Relaxed structures: Pnma Ni2Si(001) on Cmcm Fe3Al2Si4(010)

2 cells of Ni2Si(001) on 1 of Fe3Al2Si4(010), with [010] along [100]; the film is strained by +1.4% and −2.1% in the plane and +0.8% along its normal. The learned potential PET-MAD placed the film on the substrate, for up to three pairs of terminations. DFT then relaxed up to 6 Å on each side of the interface, with the rest of the substrate held and the rest of the film rigid, and the same atoms of each slab alone.

The interface (8 Al, 12 Fe, 32 Ni and 32 Si atoms), relaxed in r2SCAN+rVV10:
84
Lattice="3.6206 0 0 0 9.9613 0 0 0 40.32" pbc="T T F"
Si 0.001 2.487 7.341
Al 1.808 1.029 8.467
Al 1.807 3.948 8.471
Si 0 7.466 8.499
Fe 3.617 2.491 9.677
Fe 1.807 6.251 9.721
Fe 1.809 8.695 9.717
Si 3.619 0.145 10.019
Si 3.617 4.836 10.02
Si 0 7.475 10.813
Si 1.808 2.492 10.986
Si 1.81 5.109 11.723
Si 1.81 9.831 11.723
Fe 3.62 1.252 12.097
Fe 3.62 3.729 12.097
Fe 1.811 7.472 12.14
Al 0 6.074 13.201
Al 0 8.868 13.201
Si 1.81 2.49 13.342
Si 1.81 7.462 14.424
Al 0 1.104 14.611
Al 0 3.873 14.613
Fe 1.811 2.489 15.747
Fe 0.001 6.212 15.695
Fe 0.001 8.706 15.697
Si 1.811 0.146 16.087
Si 1.811 4.815 16.099
Si 1.811 7.453 16.767
Si 0.001 2.478 17.3
Si 0.001 5.094 17.705
Si 0.001 9.837 17.71
Fe 1.811 1.209 18.146
Fe 0.001 7.446 18.087
Fe 1.811 3.743 18.209
Al 1.812 6.168 19.142
Al 1.811 8.903 19.095
Si 0.002 2.643 19.938
Ni 0.002 0.392 20.038
Ni 0.002 5.105 20.009
Si 0.002 7.566 20.465
Ni 1.812 3.732 20.983
Ni 1.812 8.764 21.335
Ni 1.812 1.322 21.492
Ni 1.812 6.254 21.656
Si 0.002 0.099 22.346
Si 0.002 4.939 22.288
Ni 0.002 2.653 22.543
Ni 0.002 7.713 22.74
Ni 1.812 4.319 23.51
Ni 1.812 9.433 23.623
Si 1.812 2.062 23.832
Si 1.812 7.133 23.924
Ni 0.002 5.81 24.513
Ni 0.002 0.89 24.587
Ni 0.002 3.35 25.136
Ni 0.002 8.328 25.196
Si 1.812 4.605 25.834
Si 1.812 9.585 25.834
Ni 1.812 1.929 26.193
Ni 1.812 6.909 26.193
Ni 0.001 0.309 27.065
Ni 0.001 5.29 27.065
Si 0.002 2.611 27.422
Si 0.002 7.592 27.422
Ni 1.811 3.86 28.089
Ni 1.811 8.841 28.089
Ni 1.811 1.367 28.656
Ni 1.811 6.348 28.656
Si 0.002 0.14 29.375
Si 0.002 5.12 29.375
Ni 0.002 2.796 29.688
Ni 0.002 7.777 29.688
Ni 1.811 4.453 30.554
Ni 1.811 9.434 30.554
Si 1.813 2.099 30.891
Si 1.813 7.079 30.891
Ni 0.001 0.84 31.748
Ni 0.001 5.821 31.748
Ni 0 3.37 32.112
Ni 0 8.351 32.112
Si 1.812 4.608 32.862
Si 1.812 9.588 32.862
Ni 1.81 1.977 33.067
Ni 1.81 6.958 33.067

The strained slab of Pnma Ni2Si(001) alone (32 Ni and 16 Si atoms), relaxed in r2SCAN+rVV10:
48
Lattice="3.6206 0 0 0 9.9613 0 0 0 25.92" pbc="T T F"
Ni 0.005 0.283 6.502
Ni 0.005 5.263 6.502
Si 0.005 2.613 6.725
Si 0.005 7.593 6.725
Ni 1.815 3.856 7.432
Ni 1.815 8.837 7.432
Ni 1.816 1.404 7.827
Ni 1.815 6.385 7.825
Si 0.005 0.094 8.675
Si 0.005 5.075 8.675
Ni 0.005 2.732 9.036
Ni 0.005 7.711 9.036
Ni 1.815 4.383 9.878
Ni 1.815 9.363 9.878
Si 1.816 2.087 10.231
Si 1.816 7.067 10.231
Ni 0.005 0.843 10.894
Ni 0.005 5.823 10.894
Ni 0.005 3.332 11.518
Ni 0.005 8.313 11.518
Si 1.815 4.573 12.168
Si 1.815 9.554 12.168
Ni 1.815 1.897 12.527
Ni 1.815 6.878 12.527
Ni 0.004 0.277 13.399
Ni 0.004 5.258 13.399
Si 0.005 2.58 13.756
Si 0.005 7.561 13.756
Ni 1.815 3.829 14.423
Ni 1.815 8.809 14.423
Ni 1.814 1.335 14.99
Ni 1.814 6.316 14.99
Si 0.005 0.108 15.709
Si 0.005 5.089 15.709
Ni 0.005 2.764 16.022
Ni 0.005 7.745 16.022
Ni 1.814 4.421 16.888
Ni 1.814 9.402 16.888
Si 1.816 2.067 17.225
Si 1.816 7.048 17.225
Ni 0.004 0.809 18.082
Ni 0.004 5.79 18.082
Ni 0.003 3.338 18.447
Ni 0.003 8.319 18.447
Si 1.815 4.576 19.197
Si 1.815 9.557 19.197
Ni 1.813 1.946 19.401
Ni 1.813 6.926 19.401

The interface (8 Al, 12 Fe, 32 Ni and 32 Si atoms), relaxed in r2SCAN+rVV10:
84
Lattice="3.6206 0 0 0 9.9613 0 0 0 38.4" pbc="T T F"
Si 3.62 7.465 6.669
Al 1.809 1.132 6.816
Al 1.805 3.851 6.816
Fe 0.001 2.492 7.855
Fe 1.806 6.24 7.891
Fe 1.807 8.706 7.887
Si 3.62 0.136 8.184
Si 3.619 4.848 8.184
Si 3.62 7.475 8.988
Si 1.81 2.491 9.214
Si 1.809 5.119 9.903
Si 1.809 9.823 9.903
Fe 3.62 1.246 10.272
Fe 3.62 3.737 10.274
Fe 1.81 7.473 10.318
Al 3.62 6.062 11.394
Al 3.62 8.885 11.395
Si 1.809 2.492 11.541
Si 1.81 7.474 12.708
Al 0 1.078 12.759
Al 0 3.899 12.786
Fe 1.81 2.469 13.796
Fe 0 6.262 13.944
Fe 0 8.691 13.928
Si 1.81 0.107 14.258
Si 1.811 4.88 14.281
Si 0 2.399 15.117
Si 1.811 7.481 15.186
Si 0.001 5.189 16.023
Si 0.001 9.799 15.971
Fe 1.811 3.635 16.13
Fe 1.811 1.281 16.207
Fe 0.001 7.512 16.506
Si 0.002 2.869 17.421
Al 1.812 9.386 17.76
Al 1.813 4.814 18.068
Ni 1.813 7.179 18.473
Ni 1.813 2.244 18.652
Si 0.003 0.991 19.236
Si 0.003 6.212 19.232
Ni 0.003 8.652 19.392
Ni 0.003 3.788 19.573
Ni 1.813 0.262 20.357
Ni 1.813 5.425 20.416
Si 1.813 7.986 20.744
Si 1.813 3.157 20.864
Ni 0.003 1.796 21.414
Ni 0.003 6.799 21.495
Ni 0.003 9.26 22.012
Ni 0.003 4.29 22.093
Si 1.814 0.541 22.678
Si 1.814 5.569 22.72
Ni 1.814 2.801 23.087
Ni 1.814 7.846 23.058
Ni 0.003 1.147 23.934
Ni 0.003 6.147 23.957
Si 0.004 3.446 24.29
Si 0.004 8.427 24.29
Ni 1.814 4.695 24.956
Ni 1.814 9.675 24.956
Ni 1.813 2.206 25.561
Ni 1.813 7.187 25.561
Si 0.004 0.959 26.228
Si 0.004 5.94 26.228
Ni 0.004 3.635 26.584
Ni 0.004 8.616 26.584
Ni 1.813 0.303 27.445
Ni 1.813 5.284 27.445
Si 1.815 2.994 27.827
Si 1.815 7.974 27.827
Ni 0.003 1.723 28.48
Ni 0.003 6.704 28.48
Ni 0.005 4.202 29.023
Ni 0.005 9.183 29.023
Si 1.815 0.519 29.721
Si 1.815 5.5 29.721
Ni 1.814 2.755 30.132
Ni 1.814 7.736 30.132
Ni 0.004 1.161 30.961
Ni 0.004 6.141 30.961
Si 0.003 3.472 31.326
Si 0.003 8.453 31.326
Ni 1.814 4.675 31.801
Ni 1.814 9.655 31.801

The strained slab of Pnma Ni2Si(001) alone (32 Ni and 16 Si atoms), relaxed in r2SCAN+rVV10:
48
Lattice="3.6206 0 0 0 9.9613 0 0 0 26.88" pbc="T T F"
Ni 1.818 2.267 6.901
Ni 1.818 7.251 6.888
Si 0.007 1.029 7.322
Si 0.007 6.02 7.325
Ni 0.007 3.735 7.744
Ni 0.007 8.709 7.744
Ni 1.818 0.332 8.556
Ni 1.818 5.319 8.555
Si 1.818 3.084 8.972
Si 1.818 8.056 8.969
Ni 0.007 1.773 9.637
Ni 0.007 6.753 9.642
Ni 0.007 4.278 10.233
Ni 0.007 9.258 10.231
Si 1.818 0.584 10.856
Si 1.818 5.565 10.858
Ni 1.818 2.849 11.245
Ni 1.818 7.831 11.245
Ni 0.007 1.18 12.117
Ni 0.007 6.161 12.119
Si 0.008 3.466 12.47
Si 0.008 8.446 12.47
Ni 1.818 4.715 13.136
Ni 1.818 9.695 13.136
Ni 1.817 2.226 13.741
Ni 1.817 7.207 13.741
Si 0.008 0.979 14.408
Si 0.008 5.96 14.408
Ni 0.007 3.655 14.763
Ni 0.007 8.636 14.763
Ni 1.817 0.323 15.625
Ni 1.817 5.304 15.625
Si 1.818 3.014 16.007
Si 1.818 7.994 16.007
Ni 0.006 1.743 16.66
Ni 0.006 6.724 16.66
Ni 0.009 4.222 17.203
Ni 0.009 9.203 17.203
Si 1.819 0.539 17.901
Si 1.819 5.519 17.901
Ni 1.818 2.775 18.312
Ni 1.818 7.756 18.312
Ni 0.008 1.181 19.141
Ni 0.008 6.161 19.141
Si 0.007 3.492 19.506
Si 0.007 8.473 19.506
Ni 1.818 4.695 19.981
Ni 1.818 9.675 19.981

The interface (8 Al, 12 Fe, 32 Ni and 32 Si atoms), relaxed in r2SCAN+rVV10:
84
Lattice="3.6206 0 0 0 9.9613 0 0 0 38.4" pbc="T T F"
Si 3.62 7.465 6.699
Al 1.809 1.132 6.846
Al 1.805 3.851 6.846
Fe 0.001 2.492 7.884
Fe 1.806 6.24 7.921
Fe 1.807 8.706 7.916
Si 3.62 0.136 8.214
Si 3.619 4.848 8.214
Si 3.62 7.475 9.017
Si 1.81 2.491 9.244
Si 1.809 5.119 9.933
Si 1.809 9.823 9.933
Fe 3.62 1.246 10.302
Fe 3.62 3.737 10.303
Fe 1.81 7.473 10.348
Al 3.62 6.062 11.424
Al 3.62 8.885 11.425
Si 1.809 2.492 11.571
Si 1.81 7.468 12.68
Al 3.619 1.107 12.825
Al 3.619 3.874 12.829
Fe 1.809 2.471 13.905
Fe 3.62 6.244 13.924
Fe 3.62 8.681 13.916
Si 1.809 0.089 14.255
Si 1.809 4.857 14.287
Si 1.809 7.438 15.093
Si 3.62 2.48 15.453
Si 3.62 9.802 15.94
Si 3.62 5.162 15.962
Fe 1.809 3.717 16.226
Fe 1.809 1.184 16.25
Fe 3.62 7.462 16.451
Al 1.809 8.947 17.433
Al 1.809 5.957 17.736
Ni 3.62 4.144 17.985
Si 1.809 2.424 18.081
Ni 3.62 0.643 18.409
Si 3.62 7.858 18.898
Si 3.619 2.585 19.596
Ni 1.809 4.197 19.707
Ni 1.809 9.21 19.76
Ni 1.809 6.733 20.071
Si 3.619 5.489 20.63
Ni 1.809 1.712 20.753
Si 3.619 0.258 20.922
Ni 3.619 7.951 21.287
Ni 3.619 3.426 21.552
Ni 1.809 5.09 22.137
Ni 1.809 9.68 22.261
Si 1.809 7.47 22.583
Si 1.809 2.819 22.735
Ni 3.619 1.345 23.136
Ni 3.619 6.301 23.306
Ni 3.619 8.788 23.842
Ni 3.619 3.859 23.958
Si 1.809 0.099 24.532
Si 1.809 5.08 24.532
Ni 1.809 2.404 24.89
Ni 1.809 7.384 24.89
Ni 3.619 0.784 25.763
Ni 3.619 5.764 25.763
Si 3.619 3.086 26.12
Si 3.619 8.067 26.12
Ni 1.808 4.335 26.786
Ni 1.808 9.316 26.786
Ni 1.808 1.842 27.354
Ni 1.808 6.822 27.354
Si 3.619 0.614 28.073
Si 3.619 5.595 28.073
Ni 3.619 3.271 28.386
Ni 3.619 8.252 28.386
Ni 1.808 4.928 29.252
Ni 1.808 9.908 29.252
Si 1.81 2.573 29.588
Si 1.81 7.554 29.588
Ni 3.618 1.315 30.445
Ni 3.618 6.296 30.445
Ni 3.617 3.845 30.81
Ni 3.617 8.826 30.81
Si 1.809 0.102 31.56
Si 1.809 5.082 31.56
Ni 1.807 2.452 31.764
Ni 1.807 7.433 31.764
